Relaxed structures from a DFT study of P on Te's site at the coherent twin boundary on (111) in CdTe (F-43m)

They can include metastable forms and reference structures, such as a clean host or a free molecule. Learned potentials proposed many of the starting structures, and made any amorphous part.

A guest at one site (Cd120PTe119, charge -1), relaxed in r2SCAN:
240
Lattice="13.9106 -8.0313 0 0 16.0625 0 0 0 37.8799" pbc="T T T"
Cd 6.945 -4.008 0
Cd 11.586 -4.044 0.02
Cd 4.614 0.022 0.021
Cd 9.274 0.002 0.006
Cd 2.325 3.987 0.021
Cd 6.967 4.024 -0.001
Cd 11.623 4.027 0.021
Cd 0.001 8.02 0
Cd 4.638 8.033 0.006
Cd 9.298 8.054 0.021
Cd 2.29 12.059 0.02
Cd 0.001 0.002 0.327
Te 11.641 -4.052 2.85
Te 6.957 -4.015 2.837
P 0 0.002 2.833
Te 9.274 0.002 2.842
Te 2.269 3.979 2.85
Te 6.954 4.016 2.836
Te 0 8.035 2.837
Te 4.637 8.033 2.842
Te 2.31 12.109 2.85
Te 4.58 -0.021 2.85
Te 11.6 4.078 2.85
Te 9.33 8.01 2.85
Cd 9.294 -5.364 3.739
Cd 2.049 -1.183 3.658
Cd 0 2.368 3.661
Cd 4.618 2.668 3.739
Cd 11.862 6.849 3.659
Cd 0 10.732 3.739
Cd 11.597 -1.371 3.756
Cd 6.924 -1.324 3.756
Cd 9.3 2.699 3.757
Cd 2.314 6.66 3.756
Cd 6.986 6.707 3.756
Cd 4.611 10.731 3.757
Te 2.307 -1.331 6.547
Te 0 2.666 6.549
Te 11.602 6.7 6.547
Te 9.285 -5.359 6.599
Te 6.953 -1.338 6.606
Te 11.593 -1.339 6.606
Te 4.625 2.672 6.599
Te 9.274 2.68 6.607
Te 2.317 6.692 6.606
Te 6.956 6.693 6.606
Te 0 10.724 6.599
Te 4.636 10.711 6.607
Cd 11.619 -6.708 7.53
Cd 4.608 -2.659 7.518
Cd 9.273 -2.685 7.537
Cd 2.291 1.323 7.53
Cd 6.947 1.345 7.537
Cd 11.601 1.344 7.537
Cd 0 5.323 7.517
Cd 4.637 5.346 7.537
Cd 9.302 5.372 7.518
Cd 2.309 9.375 7.537
Cd 6.963 9.376 7.537
Cd 0 13.419 7.531
Te 11.592 -6.693 10.392
Te 4.63 -2.673 10.383
Te 9.271 -2.677 10.396
Te 2.318 1.339 10.392
Te 6.956 1.341 10.396
Te 11.593 1.337 10.396
Te 0 5.348 10.383
Te 4.639 5.354 10.396
Te 9.279 5.358 10.383
Te 2.317 9.368 10.396
Te 6.954 9.372 10.396
Te 0 13.386 10.393
Cd 9.276 -5.356 11.334
Cd 2.315 -1.336 11.334
Cd 6.949 -1.339 11.329
Cd 11.596 -1.343 11.329
Cd 0 2.674 11.334
Cd 4.634 2.676 11.334
Cd 9.276 2.683 11.329
Cd 2.314 6.688 11.33
Cd 6.961 6.692 11.33
Cd 11.594 6.695 11.334
Cd -0.001 10.711 11.334
Cd 4.634 10.714 11.329
Te 9.273 -5.355 14.185
Te 2.318 -1.339 14.185
Te 6.954 -1.339 14.181
Te 11.593 -1.34 14.181
Te 0 2.677 14.185
Te 4.637 2.677 14.185
Te 9.274 2.678 14.181
Te 2.317 6.691 14.181
Te 6.956 6.692 14.181
Te 11.592 6.692 14.185
Te 0 10.708 14.185
Te 4.636 10.709 14.181
Cd 6.954 -4.016 15.127
Cd 11.592 -4.016 15.128
Cd 0 0 15.129
Cd 4.636 -0.001 15.128
Cd 9.273 0 15.123
Cd 2.318 4.015 15.128
Cd 6.956 4.016 15.127
Cd 11.592 4.015 15.128
Cd 0 8.03 15.127
Cd 4.637 8.031 15.123
Cd 9.274 8.031 15.129
Cd 2.318 12.047 15.128
Te 6.955 -4.016 17.975
Te 11.592 -4.016 17.976
Te 0 -0.001 17.977
Te 4.637 -0.001 17.976
Te 9.274 -0.001 17.972
Te 2.319 4.015 17.976
Te 6.956 4.015 17.975
Te 11.592 4.014 17.976
Te 0 8.03 17.975
Te 4.637 8.03 17.972
Te 9.273 8.03 17.976
Te 2.319 12.046 17.976
Cd 11.592 -6.694 18.924
Cd 4.637 -2.678 18.924
Cd 9.273 -2.677 18.923
Cd 2.319 1.338 18.924
Cd 6.956 1.338 18.923
Cd 11.592 1.337 18.923
Cd 0 5.353 18.924
Cd 4.637 5.354 18.923
Cd 9.274 5.353 18.924
Cd 2.319 9.368 18.923
Cd 6.954 9.369 18.923
Cd 0 13.384 18.924
Te 11.592 -6.694 21.767
Te 4.637 -2.679 21.767
Te 9.274 -2.678 21.767
Te 2.319 1.337 21.767
Te 6.956 1.337 21.767
Te 11.592 1.337 21.767
Te 0 5.353 21.767
Te 4.637 5.353 21.767
Te 9.274 5.353 21.768
Te 2.319 9.368 21.767
Te 6.955 9.368 21.767
Te 0 13.384 21.767
Cd 9.274 -5.355 22.719
Cd 2.319 -1.34 22.72
Cd 6.956 -1.34 22.72
Cd 11.592 -1.34 22.72
Cd 0 2.676 22.72
Cd 4.638 2.676 22.719
Cd 9.274 2.676 22.72
Cd 2.319 6.691 22.72
Cd 6.956 6.691 22.72
Cd 11.592 6.691 22.72
Cd 0 10.706 22.719
Cd 4.637 10.707 22.72
Te 9.275 -5.356 25.558
Te 2.319 -1.34 25.559
Te 6.956 -1.34 25.559
Te 11.594 -1.339 25.559
Te 0.001 2.676 25.559
Te 4.637 2.676 25.558
Te 9.274 2.676 25.559
Te 2.319 6.692 25.559
Te 6.956 6.691 25.559
Te 11.593 6.691 25.559
Te 0.001 10.707 25.558
Te 4.638 10.707 25.559
Cd 6.957 -4.017 26.522
Cd 11.593 -4.017 26.52
Cd 0.001 -0.001 26.52
Cd 4.638 -0.001 26.52
Cd 9.275 -0.001 26.52
Cd 2.319 4.014 26.52
Cd 6.955 4.014 26.522
Cd 11.593 4.014 26.52
Cd 0.001 8.031 26.522
Cd 4.638 8.03 26.52
Cd 9.274 8.03 26.521
Cd 2.319 12.046 26.52
Te 6.96 -4.018 29.363
Te 11.594 -4.016 29.361
Te 0.001 0 29.359
Te 4.638 0 29.361
Te 9.275 0 29.36
Te 2.319 4.015 29.361
Te 6.953 4.013 29.362
Te 11.593 4.016 29.361
Te 0.001 8.036 29.363
Te 4.638 8.031 29.36
Te 9.275 8.031 29.361
Te 2.32 12.047 29.36
Cd 9.279 -5.356 30.329
Cd 2.319 -1.338 30.323
Cd 6.956 -1.339 30.32
Cd 11.594 -1.338 30.32
Cd 0.001 2.676 30.324
Cd 4.634 2.675 30.328
Cd 9.274 2.678 30.32
Cd 2.319 6.693 30.32
Cd 6.957 6.692 30.32
Cd 11.594 6.693 30.323
Cd 0.001 10.713 30.328
Cd 4.639 10.709 30.32
Te 9.286 -5.36 33.16
Te 2.317 -1.336 33.152
Te 6.957 -1.34 33.151
Te 11.595 -1.337 33.151
Te 0.001 2.675 33.153
Te 4.627 2.671 33.16
Te 9.273 2.679 33.151
Te 2.318 6.695 33.151
Te 6.956 6.691 33.152
Te 11.595 6.695 33.152
Te 0.001 10.722 33.16
Te 4.64 10.71 33.151
Cd 11.605 -6.699 34.144
Cd 4.634 -2.674 34.116
Cd 9.277 -2.679 34.11
Cd 2.308 1.333 34.144
Cd 6.953 1.339 34.11
Cd 11.595 1.342 34.109
Cd 0.001 5.351 34.116
Cd 4.636 5.352 34.11
Cd 9.279 5.357 34.116
Cd 2.318 9.373 34.11
Cd 6.96 9.371 34.109
Cd 0.001 13.4 34.144
Te 4.625 -2.668 36.943
Te 9.278 -2.679 36.94
Te 6.951 1.339 36.94
Te 11.595 1.346 36.94
Te 0.001 5.341 36.943
Te 4.634 5.352 36.94
Te 9.287 5.363 36.943
Te 2.318 9.377 36.94
Te 6.961 9.37 36.94
Te 11.641 -6.719 36.966
Te 2.271 1.312 36.965
Te 0.001 13.444 36.966

A guest at one site (Cd120PTe119, charge -1), relaxed in r2SCAN:
240
Lattice="13.9106 -8.0313 0 0 16.0625 0 0 0 37.8799" pbc="T T T"
Te 6.956 -4.015 2.833
Te 11.592 -4.015 2.833
Te 0 0.001 2.832
Te 4.638 0.001 2.833
Te 9.274 0.001 2.835
Te 2.319 4.017 2.833
Te 6.956 4.016 2.833
Te 11.592 4.016 2.833
Te 0 8.032 2.833
Te 4.637 8.032 2.835
Te 9.274 8.032 2.833
Te 2.319 12.047 2.833
Cd 9.274 -5.354 3.789
Cd 2.319 -1.338 3.789
Cd 6.955 -1.338 3.792
Cd 11.593 -1.338 3.792
Cd 0 2.678 3.789
Cd 4.637 2.678 3.789
Cd 9.274 2.678 3.792
Cd 2.318 6.693 3.792
Cd 6.956 6.693 3.792
Cd 11.593 6.693 3.789
Cd 0 10.709 3.789
Cd 4.637 10.71 3.791
Te 9.275 -5.354 6.624
Te 2.318 -1.338 6.624
Te 6.954 -1.339 6.627
Te 11.594 -1.34 6.627
Te 0 2.677 6.624
Te 4.636 2.677 6.624
Te 9.274 2.68 6.627
Te 2.317 6.692 6.627
Te 6.958 6.693 6.627
Te 11.593 6.693 6.624
Te 0 10.71 6.624
Te 4.637 10.711 6.627
Cd 11.593 -6.693 7.592
Cd 4.634 -2.675 7.596
Cd 9.273 -2.677 7.589
Cd 2.318 1.339 7.591
Cd 6.956 1.34 7.589
Cd 11.593 1.339 7.589
Cd 0 5.35 7.596
Cd 4.638 5.354 7.589
Cd 9.277 5.356 7.597
Cd 2.318 9.37 7.589
Cd 6.956 9.371 7.589
Cd 0 13.387 7.592
Te 11.594 -6.694 10.426
Te 4.626 -2.671 10.433
Te 9.272 -2.679 10.425
Te 2.316 1.337 10.426
Te 6.955 1.341 10.425
Te 11.594 1.337 10.425
Te 0 5.341 10.433
Te 4.639 5.353 10.425
Te 9.285 5.361 10.434
Te 2.317 9.369 10.425
Te 6.955 9.372 10.425
Te 0 13.388 10.426
Cd 9.277 -5.357 11.391
Cd 2.307 -1.332 11.419
Cd 6.952 -1.339 11.384
Cd 11.594 -1.342 11.384
Cd 0 2.664 11.418
Cd 4.633 2.674 11.391
Cd 9.275 2.68 11.384
Cd 2.317 6.69 11.384
Cd 6.959 6.693 11.384
Cd 11.604 6.699 11.418
Cd 0 10.712 11.391
Cd 4.635 10.711 11.384
Te 9.287 -5.362 14.217
Te 2.27 -1.31 14.239
Te 6.95 -1.338 14.214
Te 11.593 -1.344 14.214
Te 0.001 2.62 14.239
Te 4.625 2.669 14.217
Te 9.278 2.68 14.214
Te 2.317 6.687 14.214
Te 6.96 6.694 14.214
Te 11.639 6.72 14.239
Te 0 10.723 14.217
Te 4.633 10.711 14.214
Cd 6.967 -4.023 15.153
Cd 11.623 -4.026 15.174
Cd 4.614 -0.021 15.174
Cd 9.273 0 15.159
Cd 2.289 4.006 15.174
Cd 6.944 4.009 15.153
Cd 11.586 4.045 15.175
Cd 0 8.044 15.154
Cd 4.637 8.03 15.159
Cd 9.296 8.01 15.176
Cd 2.325 12.078 15.174
Cd 13.909 8.03 15.48
Te 11.6 -4.076 18.003
Te 6.953 -4.016 17.99
P 0 0 17.985
Te 4.581 0.022 18.004
Te 9.274 -0.001 17.996
Te 2.31 3.955 18.003
Te 6.957 4.016 17.99
Te 11.64 4.053 18.004
Te 0 8.029 17.99
Te 4.636 8.031 17.996
Te 9.331 8.054 18.005
Te 2.269 12.085 18.003
Cd 11.862 -6.847 18.812
Cd 2.05 1.183 18.81
Cd 13.909 5.665 18.813
Cd 4.617 -2.667 18.894
Cd 9.299 -2.699 18.911
Cd 6.925 1.325 18.911
Cd 11.597 1.371 18.91
Cd 0 5.331 18.894
Cd 4.61 5.333 18.911
Cd 9.292 5.365 18.894
Cd 2.314 9.404 18.91
Cd 6.986 9.356 18.91
Te 11.602 -6.7 21.7
Te 2.307 1.332 21.699
Te 0 13.397 21.701
Te 4.625 -2.671 21.753
Te 9.274 -2.68 21.761
Te 6.953 1.338 21.761
Te 11.593 1.339 21.761
Te 0 5.34 21.754
Te 4.636 5.352 21.761
Te 9.285 5.36 21.754
Te 2.317 9.371 21.761
Te 6.957 9.37 21.761
Cd 9.302 -5.372 22.668
Cd 2.291 -1.323 22.679
Cd 6.947 -1.344 22.687
Cd 11.601 -1.343 22.687
Cd 0 2.643 22.679
Cd 4.607 2.659 22.667
Cd 9.273 2.686 22.687
Cd 2.31 6.688 22.687
Cd 6.963 6.687 22.687
Cd 11.62 6.708 22.68
Cd 0 10.741 22.668
Cd 4.637 10.717 22.687
Te 9.279 -5.358 25.527
Te 2.317 -1.338 25.536
Te 6.954 -1.34 25.541
Te 11.593 -1.339 25.541
Te 0 2.675 25.536
Te 4.632 2.674 25.527
Te 9.273 2.678 25.541
Te 2.317 6.692 25.541
Te 6.956 6.691 25.541
Te 11.594 6.693 25.536
Te 0 10.714 25.527
Te 4.637 10.709 25.541
Cd 6.962 -4.02 26.478
Cd 11.594 -4.02 26.48
Cd 0 -0.001 26.484
Cd 4.633 0 26.481
Cd 9.273 -0.001 26.481
Cd 2.317 4.012 26.48
Cd 6.948 4.011 26.478
Cd 11.594 4.018 26.48
Cd 0 8.038 26.478
Cd 4.637 8.031 26.481
Cd 9.277 8.031 26.481
Cd 2.316 12.05 26.48
Te 6.957 -4.017 29.335
Te 11.592 -4.015 29.337
Te 0 0 29.341
Te 4.637 0 29.338
Te 9.274 0 29.338
Te 2.318 4.016 29.338
Te 6.953 4.015 29.335
Te 11.592 4.016 29.338
Te 0 8.034 29.336
Te 4.637 8.032 29.338
Te 9.274 8.031 29.338
Te 2.319 12.047 29.338
Cd 9.275 -5.354 30.283
Cd 2.319 -1.338 30.283
Cd 6.955 -1.339 30.281
Cd 11.593 -1.338 30.281
Cd 0 2.678 30.283
Cd 4.636 2.677 30.283
Cd 9.273 2.678 30.281
Cd 2.318 6.694 30.281
Cd 6.955 6.692 30.281
Cd 11.592 6.693 30.283
Cd 0 10.71 30.283
Cd 4.638 10.71 30.281
Te 9.274 -5.354 33.13
Te 2.319 -1.338 33.13
Te 6.956 -1.338 33.128
Te 11.593 -1.338 33.128
Te 0 2.678 33.13
Te 4.637 2.678 33.13
Te 9.274 2.678 33.128
Te 2.318 6.694 33.128
Te 6.955 6.693 33.128
Te 11.592 6.693 33.13
Te 0 10.709 33.13
Te 4.637 10.709 33.128
Cd 11.593 -6.692 34.078
Cd 4.637 -2.677 34.077
Cd 9.274 -2.676 34.077
Cd 2.319 1.339 34.078
Cd 6.956 1.339 34.077
Cd 11.592 1.339 34.077
Cd 0 5.355 34.077
Cd 4.637 5.355 34.077
Cd 9.274 5.355 34.077
Cd 2.319 9.37 34.077
Cd 6.955 9.37 34.077
Cd 0 13.386 34.078
Te 11.592 -6.692 36.921
Te 4.637 -2.676 36.921
Te 9.274 -2.676 36.921
Te 2.319 1.339 36.921
Te 6.956 1.339 36.921
Te 11.592 1.339 36.921
Te 0 5.355 36.921
Te 4.637 5.355 36.921
Te 9.274 5.355 36.921
Te 2.319 9.37 36.921
Te 6.955 9.37 36.921
Te 0 13.386 36.921
Cd 6.956 -4.015 37.874
Cd 11.593 -4.014 37.873
Cd 0 0.001 37.873
Cd 4.638 0.001 37.873
Cd 9.274 0.001 37.876
Cd 2.319 4.017 37.873
Cd 6.956 4.016 37.874
Cd 11.592 4.016 37.873
Cd 0 8.032 37.874
Cd 4.637 8.032 37.876
Cd 9.274 8.032 37.873
Cd 2.319 12.047 37.873
